Relaxed surfaces of ScInSe3 (Cmc21)

Miller indices refer to the conventional cell with roughly a = 4.0 Å, b = 20.2 Å, c = 6.6 Å. A slab's termination, or an adsorbate's site, needn't be the most stable one. Unless it was free, the lattice is the bulk crystal's, which may come from another functional.

A (010) slab (4 In, 4 Sc and 12 Se atoms), relaxed in r2SCAN+rVV10:
20
Lattice="4.0099 0 0 0 6.5956 0 0 0 32.5519" pbc="T T F"
Se 0 4.938 7.466
Se 2.005 1.249 8.321
In 2.005 3.764 8.609
Sc 0 0.042 9.612
Se 2.005 5.161 10.862
Se 0 1.85 11.667
Sc 2.005 3.34 12.895
In 0 0.472 13.942
Se 0 4.548 14.186
Se 2.005 1.664 15.062
Se 2.005 4.962 17.49
Se 0 1.25 18.366
In 0 3.77 18.61
Sc 2.005 0.042 19.657
Se 0 5.148 20.885
Se 2.005 1.863 21.69
Sc 0 3.34 22.939
In 2.005 0.466 23.942
Se 2.005 4.547 24.231
Se 0 1.64 25.085
